Relaxed surfaces of Sr5Bi3 (P63/mcm)

Miller indices refer to the conventional cell with roughly a = 9.7 Å, c = 7.5 Å. A slab's termination, or an adsorbate's site, needn't be the most stable one. Unless it was free, the lattice is the bulk crystal's, which may come from another functional.

A (0001) slab (12 Bi and 20 Sr atoms, net moment 1 μB), relaxed in r2SCAN+rVV10:
32
Lattice="9.6719 0 0 -4.836 8.3761 0 0 0 30.3591" pbc="T T F"
Sr 4.836 2.792 7.821
Bi 5.904 0.119 9.491
Bi 1.987 3.203 9.491
Bi 6.616 5.054 9.491
Sr -1.19 2.182 9.891
Sr 3.542 6.254 9.891
Sr -2.351 8.316 9.891
Sr 0 5.584 11.157
Sr 4.836 2.792 11.497
Bi -1.864 3.294 13.307
Bi 2.915 5.115 13.307
Bi -1.051 8.343 13.307
Sr 7.233 0.014 13.355
Sr 1.232 2.105 13.355
Sr 6.043 6.256 13.355
Sr 0 5.584 15.109
Sr 4.836 2.792 15.25
Sr -1.207 2.12 17.004
Sr 3.604 6.271 17.004
Sr -2.397 8.362 17.004
Bi 5.887 0.033 17.052
Bi 1.921 3.261 17.052
Bi 6.7 5.082 17.052
Sr 0 5.584 18.863
Sr 4.836 2.792 19.203
Sr 7.187 0.06 20.468
Sr 1.294 2.122 20.468
Sr 6.026 6.194 20.468
Bi -1.78 3.322 20.868
Bi 2.849 5.173 20.868
Bi -1.068 8.257 20.868
Sr 0 5.584 22.538

A (11-21) slab (18 Bi and 30 Sr atoms, net moment 3.8 μB), relaxed in r2SCAN+rVV10:
48
Lattice="12.2266 0 0 0.7501 12.2036 0 0 0 27.5832" pbc="T T F"
Sr 1.887 4.503 7.906
Sr 0.618 8.011 7.934
Sr 5.101 1.444 8.111
Bi 10.927 5.576 8.938
Sr 9.045 8.611 8.862
Bi 6.393 10.618 9.207
Bi 11.688 10.811 9.302
Sr 10.638 2.128 9.547
Sr 2.96 10.616 9.697
Bi 2.086 1.874 9.852
Bi 2.804 7.06 10.285
Bi 7.245 2.516 10.383
Sr 4.721 4.468 10.977
Sr 9.145 11.699 11.419
Sr 0.664 4.585 11.709
Sr 8.997 5.361 11.653
Sr 5.853 8.62 11.699
Sr 4.579 0.439 11.854
Sr 12.379 8.782 11.922
Sr 0.772 0.748 12.934
Bi 10.384 2.669 13.206
Bi 3.236 10.18 13.271
Sr 6.921 2.626 13.78
Bi 3.352 3.166 13.81
Bi 6.549 6.145 13.774
Sr 2.98 6.685 13.804
Bi 7.415 11.335 14.313
Bi 11.744 6.642 14.377
Sr 9.13 8.563 14.649
Sr 9.749 0.529 15.661
Sr 5.322 8.873 15.729
Sr 4.049 0.692 15.884
Sr 0.904 3.951 15.93
Sr 9.237 4.727 15.875
Sr 1.507 9.816 16.164
Sr 5.18 4.844 16.606
Bi 2.656 6.796 17.2
Bi 7.097 2.251 17.298
Bi 7.815 7.437 17.732
Sr 7.691 10.899 17.886
Sr 11.49 7.183 18.036
Bi 11.19 10.704 18.281
Bi 4.258 10.897 18.376
Bi 11.201 3.735 18.645
Sr 0.856 0.7 18.721
Sr 4.8 7.867 19.472
Sr 9.284 1.301 19.65
Sr 8.015 4.808 19.677

A (11-22) slab (24 Bi and 40 Sr atoms, net moment 5.8 μB), relaxed in r2SCAN+rVV10:
64
Lattice="12.2266 0 0 0 16.7523 0 0 0 25.9353" pbc="T T F"
Bi 8.909 0 8.046
Sr 2.734 2.128 8.188
Sr 10.545 2.869 8.208
Sr 10.545 13.884 8.208
Sr 2.734 14.624 8.188
Bi 7.959 5.152 8.285
Bi 7.959 11.601 8.285
Sr 4.616 5.513 8.381
Sr 4.616 11.239 8.381
Sr 1.424 8.376 8.637
Sr 7.824 8.376 8.707
Bi 1.141 5.032 8.752
Bi 1.141 11.721 8.752
Bi 0.611 0 9.366
Sr 6.969 2.145 9.487
Sr 6.969 14.607 9.487
Bi 4.659 8.376 10.16
Sr 10.791 6.134 10.683
Sr 10.791 10.618 10.683
Bi 4.26 3.246 11.172
Bi 4.26 13.507 11.172
Sr 9.991 0 11.366
Sr 0.686 2.765 11.478
Sr 6.838 5.573 11.479
Sr 6.838 11.179 11.479
Sr 0.686 13.988 11.478
Sr 3.811 0 11.575
Bi 9.489 3.232 11.892
Bi 9.489 13.52 11.892
Sr 2.788 6.222 12.039
Sr 2.788 10.53 12.039
Bi 8.805 8.376 12.237
Bi 1.096 0 13.698
Sr 7.114 2.154 13.896
Sr 7.114 14.598 13.896
Bi 0.412 5.144 14.043
Bi 0.412 11.608 14.043
Sr 6.09 8.376 14.36
Sr 3.064 2.803 14.457
Sr 9.216 5.611 14.457
Sr 9.216 11.141 14.457
Sr 3.064 13.949 14.457
Sr 12.136 8.376 14.569
Bi 5.641 5.13 14.763
Bi 5.641 11.622 14.763
Sr 11.337 2.242 15.252
Sr 11.337 14.51 15.252
Bi 5.243 0 15.775
Sr 2.932 6.231 16.449
Sr 2.932 10.521 16.449
Bi 9.29 8.376 16.569
Sr 2.078 0 17.229
Bi 8.76 3.344 17.183
Bi 8.76 13.408 17.183
Sr 8.477 0 17.298
Sr 5.286 2.863 17.555
Sr 5.286 13.889 17.555
Bi 1.942 3.224 17.65
Sr 11.583 5.508 17.727
Sr 7.167 6.248 17.747
Sr 7.167 10.504 17.747
Sr 11.583 11.245 17.727
Bi 1.942 13.528 17.65
Bi 0.992 8.376 17.89

A (10-10) slab (12 Bi and 20 Sr atoms, net moment 1.9 μB), relaxed in r2SCAN+rVV10 with the first 12 atoms held:
32
Lattice="7.4796 0 0 0 9.6719 0 0 0 30.0428" pbc="T T F"
Bi 1.87 2.949 12.807
Bi 5.61 6.723 12.807
Sr 0 0 13.284
Sr 3.74 0 13.284
Sr 5.61 3.618 13.967
Sr 1.87 6.054 13.967
Bi 5.61 1.061 16.076
Sr 1.87 2.4 16.076
Sr 5.61 7.272 16.076
Bi 1.87 8.611 16.076
Sr 5.61 3.618 18.186
Sr 1.87 6.054 18.186
Sr 5.61 2.984 7.476
Sr 1.87 6.688 7.476
Bi 1.87 3.481 7.679
Bi 5.61 6.191 7.679
Sr 1.87 1.251 9.925
Sr 5.61 8.421 9.925
Sr 0 4.836 10.432
Sr 3.74 4.836 10.432
Bi 5.61 1.891 10.816
Bi 1.87 7.781 10.816
Sr 0 0 18.887
Sr 3.74 0 18.887
Bi 1.87 2.959 19.324
Bi 5.61 6.713 19.324
Bi 5.61 1.856 21.349
Bi 1.87 7.816 21.349
Sr 0 4.836 21.682
Sr 3.74 4.836 21.682
Sr 1.87 1.3 22.244
Sr 5.61 8.372 22.244

A (11-20) slab (18 Bi and 30 Sr atoms, net moment 2.2 μB), relaxed in r2SCAN+rVV10:
48
Lattice="7.4796 0 0 0 16.7523 0 0 0 29.9079" pbc="T T F"
Sr 3.497 5.394 8.019
Sr 3.497 11.358 8.019
Bi 2.298 8.376 8.69
Sr 6.069 2.352 8.957
Sr 6.069 14.401 8.957
Bi 1.829 3.13 9.588
Bi 1.829 13.622 9.588
Sr 5.43 8.376 10.15
Sr 2.195 0 10.209
Bi 5.589 5.128 10.69
Bi 5.589 11.625 10.69
Sr 1.558 6.211 11.195
Sr 1.558 10.541 11.195
Bi 5.64 0 11.293
Sr 3.726 2.861 12.485
Sr 3.726 13.891 12.485
Sr 0.002 2.73 12.595
Sr 0.002 14.023 12.595
Bi 1.935 0 13.606
Sr 5.545 6.242 13.778
Sr 5.545 10.51 13.778
Bi 1.82 5.142 14.39
Bi 1.82 11.61 14.39
Sr 5.464 0 14.9
Sr 1.724 8.376 15.008
Bi 5.56 3.234 15.518
Bi 5.56 13.518 15.518
Sr 1.805 2.134 16.13
Sr 1.805 14.618 16.13
Bi 5.674 8.376 16.302
Sr 3.742 5.646 17.313
Sr 3.742 11.106 17.313
Sr 7.466 5.515 17.423
Sr 7.466 11.237 17.423
Bi 1.901 8.376 18.615
Sr 5.298 2.165 18.713
Sr 5.298 14.588 18.713
Bi 1.85 3.248 19.218
Bi 1.85 13.504 19.218
Sr 5.935 8.376 19.699
Sr 1.69 0 19.758
Bi 5.569 5.246 20.32
Bi 5.569 11.506 20.32
Sr 2.329 6.024 20.951
Sr 2.329 10.728 20.951
Bi 6.037 0 21.217
Sr 7.237 2.982 21.889
Sr 7.237 13.77 21.889

A (21-31) slab (24 Bi and 40 Sr atoms, net moment 7.2 μB), relaxed in r2SCAN+rVV10 with the first 22 atoms held:
64
Lattice="12.2266 0 0 5.3257 16.9988 0 0 0 27.2402" pbc="T T F"
Sr 13.546 12.471 11.444
Sr 5.326 11.496 11.676
Bi 2.592 0.299 11.753
Bi 6.559 1.744 12.571
Sr 9.151 7.546 12.648
Sr 13.157 6.57 12.881
Sr 7.613 14.07 13.134
Bi 11.09 13.552 13.389
Bi 14.915 10.073 13.531
Sr 3.821 3.586 13.615
Sr 9.906 3.605 13.625
Sr 5.145 7.848 13.604
Sr 13.907 16.342 13.636
Bi 16.364 14.117 13.709
Bi 7.963 10.637 13.851
Sr 11.439 10.12 14.106
Sr 0.57 0.621 14.36
Sr 9.901 16.644 14.592
Bi 7.168 5.448 14.669
Bi 11.134 6.892 15.487
Sr 13.727 12.694 15.564
Sr 5.506 11.719 15.796
Sr 14.147 15.153 7.715
Bi 5.947 0.09 7.858
Sr 6.258 11.08 7.997
Bi 11.369 0.449 8.147
Sr 7.712 16.338 8.131
Sr 9.137 7.646 8.592
Sr 12.569 6.053 8.936
Bi 15.535 12.173 8.884
Sr 8.593 1.527 9.728
Bi 7.606 13.523 9.762
Sr 4.481 2.239 9.864
Sr 2.967 8.934 10.156
Bi 6.516 8.527 10.373
Bi 9.908 4.8 10.454
Sr 16.94 15.199 10.549
Bi 3.138 5.283 10.618
Sr 12.504 2.428 10.664
Bi 11.757 8.889 10.678
Sr 10.693 15.525 10.717
Sr 9.401 11.153 10.868
Sr 6.639 5.121 11.221
Sr 7.088 2.07 16.019
Sr 9.652 13.037 16.372
Sr 8.359 8.665 16.523
Bi 10.589 1.908 16.622
Sr 13.449 4.763 16.576
Bi 7.295 15.301 16.563
Sr 14.339 8.991 16.691
Bi 3.819 2.391 16.786
Bi 12.537 15.663 16.867
Sr 16.086 15.256 17.084
Sr 9.246 4.952 17.376
Sr 5.134 5.664 17.513
Bi 11.447 10.667 17.478
Sr 1.157 1.138 18.305
Bi 15.744 12.017 18.356
Sr 9.916 16.544 18.648
Bi 2.358 6.742 19.094
Sr 11.34 7.852 19.109
Sr 12.794 13.11 19.243
Bi 7.78 7.101 19.382
Sr 4.905 9.037 19.525

A (10-12) slab (18 Bi and 30 Sr atoms, net moment 2 μB), relaxed in r2SCAN+rVV10 with the first 16 atoms held:
48
Lattice="9.6719 0 0 0 18.3462 0 0 0 24.8953" pbc="T T F"
Bi 7.784 8.321 11.115
Bi 6.723 17.495 11.115
Sr 1.218 7.263 11.588
Sr 3.618 16.436 11.588
Sr 4.836 2.025 11.879
Sr 0 11.198 11.879
Bi 3.775 5.336 12.448
Sr 7.236 5.336 12.448
Bi 1.061 14.509 12.448
Sr 7.272 14.509 12.448
Sr 4.836 8.648 13.017
Sr 0 17.821 13.017
Sr 1.218 3.41 13.308
Sr 3.618 12.583 13.308
Bi 7.784 2.351 13.78
Bi 6.723 11.524 13.78
Bi 1.637 6.738 7.94
Bi 3.199 15.911 7.94
Sr 4.569 0.477 8.369
Sr 0.267 9.65 8.369
Sr 8.322 5.847 8.551
Sr 6.186 15.02 8.551
Bi 5.841 3.713 9.015
Bi 8.667 12.886 9.015
Sr 4.588 7.156 9.335
Sr 0.248 16.329 9.335
Sr 2.475 3.98 9.362
Sr 2.361 13.153 9.362
Sr 8.382 1.961 10.179
Sr 6.126 11.134 10.179
Bi 1.829 0.922 10.431
Bi 3.007 10.095 10.431
Bi 3.007 0.578 14.465
Bi 1.829 9.751 14.465
Sr 8.382 8.711 14.717
Sr 6.126 17.885 14.717
Sr 2.475 6.693 15.534
Sr 2.361 15.866 15.534
Sr 4.588 3.517 15.56
Sr 0.248 12.69 15.56
Bi 5.841 6.959 15.88
Bi 8.667 16.133 15.88
Sr 8.322 4.826 16.344
Sr 6.186 13.999 16.344
Sr 0.267 1.023 16.527
Sr 4.569 10.196 16.527
Bi 1.637 3.935 16.955
Bi 3.199 13.108 16.955

A (22-41) slab (30 Bi and 50 Sr atoms, net moment 6 μB), relaxed in r2SCAN+rVV10 with the first 30 atoms held:
80
Lattice="16.7523 0 0 8.3761 15.7214 0 0 0 26.9037" pbc="T T F"
Bi 16.752 7.082 11.586
Sr 16.752 3.112 11.709
Sr 10.486 14.9 11.718
Sr 23.019 14.9 11.718
Bi 3.269 2.943 12.231
Bi 13.483 2.943 12.231
Sr 13.96 12.746 12.301
Sr 19.544 12.746 12.301
Bi 5.107 6.828 12.372
Bi 11.645 6.828 12.372
Sr 8.376 6.659 12.894
Sr 6.267 10.592 12.885
Sr 10.486 10.592 12.885
Bi 8.376 2.689 13.017
Sr 5.584 0.583 13.452
Sr 11.168 0.583 13.452
Bi 16.752 14.199 13.886
Sr 14.643 6.296 14.019
Sr 18.862 6.296 14.019
Sr 16.752 10.229 14.01
Bi 13.483 10.06 14.532
Bi 20.021 10.06 14.532
Sr 5.584 4.142 14.602
Sr 11.168 4.142 14.602
Bi 11.645 13.945 14.673
Bi 21.859 13.945 14.673
Sr 2.109 1.988 15.186
Sr 14.643 1.988 15.186
Sr 8.376 13.776 15.194
Bi 8.376 9.806 15.318
Sr 16.728 7.399 7.948
Bi 13.533 8.054 7.93
Bi 19.848 8.342 7.919
Sr 11.577 14.024 8.002
Sr 14.376 11.2 8.083
Sr 19.31 11.653 8.245
Bi 16.701 4.017 8.451
Sr 14.407 1.563 8.704
Sr 2.52 1.99 8.912
Bi 8.592 15.238 9.051
Sr 6.028 8.339 9.342
Sr 10.626 8.242 9.362
Sr 8.305 11.907 9.494
Sr 19.438 5.66 9.973
Bi 11.652 11.53 10.029
Bi 19.968 15.609 9.983
Bi 13.564 15.7 9.983
Sr 14.113 5.538 10.051
Bi 21.89 11.659 10.121
Bi 16.737 11.462 10.502
Sr 16.768 15.041 10.497
Sr 10.57 3.272 10.61
Sr 6.162 3.472 10.603
Sr 14.086 9.107 11.19
Sr 19.4 9.176 11.18
Sr 5.729 7.712 15.723
Sr 11.042 7.781 15.714
Sr 18.966 13.416 16.301
Sr 14.559 13.616 16.294
Sr 8.361 1.847 16.407
Bi 8.391 5.426 16.402
Bi 3.238 5.23 16.782
Bi 11.564 1.188 16.92
Bi 5.161 1.279 16.921
Bi 13.476 5.358 16.874
Sr 22.442 11.228 16.931
Sr 11.015 11.35 16.852
Sr 16.823 4.981 17.41
Sr 14.503 8.646 17.542
Sr 19.1 8.549 17.562
Bi 16.536 1.65 17.852
Sr 22.609 14.899 17.992
Sr 10.721 15.325 18.199
Bi 8.427 12.871 18.453
Sr 5.818 5.235 18.659
Sr 10.753 5.688 18.821
Sr 13.551 2.864 18.902
Bi 5.28 8.547 18.985
Bi 11.596 8.834 18.973
Sr 8.4 9.489 18.956

A (21-32) slab (30 Bi and 50 Sr atoms, net moment 5.9 μB), relaxed in r2SCAN+rVV10:
80
Lattice="12.2266 0 0 3.0754 20.5102 0 0 0 26.6762" pbc="T T F"
Sr 5.669 9.977 7.309
Bi 2.489 8.993 7.643
Sr 6.92 16.043 7.822
Sr 7.132 19.869 7.951
Bi 5.454 13.261 8.063
Bi 9.152 9.273 8.158
Sr 7.507 0.679 8.258
Sr 12.034 11.141 8.296
Sr 4.274 3.68 8.63
Bi 9.735 17.89 8.567
Sr 12.003 7.457 8.91
Sr 10.365 3.657 8.968
Bi 13.229 14.068 9.133
Sr 13.289 17.553 9.079
Bi 4.543 18.181 9.089
Sr 7.308 6.718 9.327
Sr 3.344 11.396 9.967
Sr 7.631 11.875 9.97
Bi 10.159 0.586 10.126
Sr 1.34 0.974 10.091
Bi 1.195 4.466 10.087
Sr 3.214 7.383 10.478
Sr 3.847 15.174 10.517
Sr 10.38 15.262 10.59
Bi 4.924 1.036 10.722
Bi 5.859 9.268 11.187
Bi 9.423 5.572 11.638
Sr 9.468 9.075 11.605
Bi 12.833 9.607 11.626
Sr 7.335 3.018 11.739
Sr 6.479 18.598 11.831
Sr 10.63 19.206 11.758
Sr 12.993 12.994 12.318
Bi 9.549 12.645 12.528
Bi 12.805 16.594 12.58
Sr 11.43 2.797 12.692
Sr 3.175 3.72 12.717
Sr 14.466 19.381 12.869
Bi 4.322 12.985 13.09
Sr 12.189 6.774 13.259
Sr 6.189 6.88 13.417
Bi 1.829 0.669 13.586
Sr 6.987 14.784 13.807
Sr 2.976 9.935 13.959
Sr 6.948 10.858 13.984
Bi 8.828 1.009 14.148
Bi 8.648 17.571 14.096
Sr 5.385 0.661 14.358
Sr 2.747 15.567 14.845
Sr 11.043 10.637 14.937
Sr 10.823 14.959 14.918
Bi 8.954 8.083 15.038
Bi 5.544 4.048 15.051
Sr 8.91 4.58 15.071
Bi 12.519 4.386 15.489
Bi 13.454 12.619 15.954
Sr 11.073 18.903 16.086
Sr 2.937 6.272 16.198
Sr 5.38 18.991 16.159
Bi 4.956 9.189 16.589
Sr 4.811 12.681 16.585
Bi 8.218 13.069 16.55
Sr 10.747 1.779 16.707
Sr 2.807 2.259 16.709
Sr 11.07 6.937 17.349
Bi 8.224 20.097 17.543
Bi 4.684 15.984 17.587
Sr 8.164 16.612 17.597
Sr 8.012 9.998 17.709
Sr 6.374 6.198 17.766
Sr 1.877 9.975 18.047
Bi 11.718 16.275 18.109
Sr 6.344 2.514 18.38
Sr 10.87 12.976 18.418
Bi 9.225 4.381 18.518
Bi 0.696 0.393 18.613
Sr 14.321 14.296 18.725
Sr 14.533 18.123 18.854
Bi 3.662 4.662 19.033
Sr 12.709 3.678 19.368

A (10-13) slab (30 Bi and 50 Sr atoms, net moment 3.9 μB), relaxed in r2SCAN+rVV10 with the first 30 atoms held:
80
Lattice="9.6719 0 0 4.836 26.2179 0 0 0 28.0814" pbc="T T F"
Bi 11.559 15.59 12.018
Sr 4.836 21.933 12.081
Bi 3.775 1.6 12.28
Sr 7.236 1.6 12.28
Sr 9.672 7.486 12.479
Bi 6.723 13.829 12.542
Sr 3.618 12.717 12.873
Sr 6.054 25.797 12.882
Bi 12.62 24.685 13.213
Sr 4.836 4.81 13.276
Sr 7.272 10.695 13.475
Bi 10.733 10.695 13.475
Sr 4.836 16.581 13.674
Bi 7.784 22.924 13.737
Sr 3.618 8.674 14.077
Sr 10.89 21.812 14.068
Bi 6.723 7.562 14.407
Sr 9.672 13.905 14.47
Bi 3.775 19.79 14.67
Sr 7.236 19.79 14.67
Bi 1.887 5.801 14.932
Sr 9.672 25.676 14.869
Sr 8.454 4.689 15.263
Sr 10.89 17.768 15.271
Bi 7.784 16.657 15.602
Sr 4.836 23 15.665
Sr 2.436 2.667 15.864
Bi 5.897 2.667 15.864
Sr 9.672 8.553 16.064
Bi 2.949 14.895 16.127
Sr 10.012 23.436 7.605
Bi 1.698 3.495 7.915
Sr 4.611 20.937 8.334
Sr 8.402 2.485 8.372
Bi 5.908 0.347 8.648
Sr 10.01 6.384 8.744
Sr 2.549 0.544 8.926
Bi 3.205 12.616 9.119
Bi 6.824 23.404 9.301
Sr 4.583 3.763 9.464
Sr 6.208 11.706 9.641
Sr 13.341 24.734 9.586
Bi 8.679 9.5 9.808
Sr 4.566 15.434 9.939
Bi 11.557 21.838 10.136
Sr 2.353 9.733 10.235
Sr 9.931 12.871 10.588
Bi 5.714 18.674 10.732
Sr 6.114 7.683 10.842
Sr 8.416 20.753 10.78
Bi 7.674 4.704 10.867
Bi 3.002 6.551 10.874
Sr 9.675 24.579 11.26
Sr 12.015 18.811 11.485
Sr 1.206 3.655 11.633
Sr 8.408 16.759 11.85
Sr 6.059 13.718 16.148
Sr 8.405 0.631 16.549
Sr 2.305 11.65 16.722
Sr 4.889 5.904 16.99
Bi 8.601 11.895 17.059
Bi 6.75 25.689 17.113
Bi 11.483 23.877 17.188
Sr 8.384 22.787 17.328
Bi 3.131 8.723 17.637
Sr 4.587 17.56 17.571
Sr 6.295 9.488 17.685
Sr 12.152 20.723 17.904
Sr 9.836 14.989 18.158
Bi 7.956 6.615 18.292
Bi 5.82 20.945 18.291
Sr 8.3 18.775 18.469
Sr 4.968 0.547 18.62
Sr 1.449 6.056 18.689
Bi 11.281 17.824 18.96
Bi 3.627 3.644 19.225
Sr 4.455 24.086 19.362
Sr 6.942 3.766 19.47
Sr 1.138 1.741 19.647
Bi 7.868 0.693 20.162

A (0001) slab (12 Bi and 20 Sr atoms, net moment 2 μB), relaxed in r2SCAN+rVV10 with the first 16 atoms held:
32
Lattice="9.6719 0 0 -4.836 8.3761 0 0 0 28.4892" pbc="T T F"
Sr 2.436 0 11.44
Bi 5.897 0 11.44
Sr -1.218 2.109 11.44
Bi 1.887 3.269 11.44
Bi -2.949 5.107 11.44
Sr 3.618 6.267 11.44
Sr 4.836 2.792 13.31
Sr 0 5.584 13.31
Bi 3.775 0 15.18
Sr 7.236 0 15.18
Sr 1.218 2.109 15.18
Bi -1.887 3.269 15.18
Bi 2.949 5.107 15.18
Sr -3.618 6.267 15.18
Sr 4.836 2.792 17.049
Sr 0 5.584 17.049
Sr 6.765 0 7.615
Sr 1.454 2.518 7.615
Sr -3.382 5.858 7.615
Bi 3.437 0 8.002
Bi -1.718 2.976 8.002
Bi 3.118 5.4 8.002
Sr 4.836 2.792 9.469
Sr 0 5.584 9.469
Sr 2.405 0 18.586
Sr -1.203 2.083 18.586
Sr 3.633 6.293 18.586
Bi 5.808 0 19.208
Bi 1.932 3.347 19.208
Bi -2.904 5.03 19.208
Sr 4.836 2.792 20.957
Sr 0 5.584 20.957
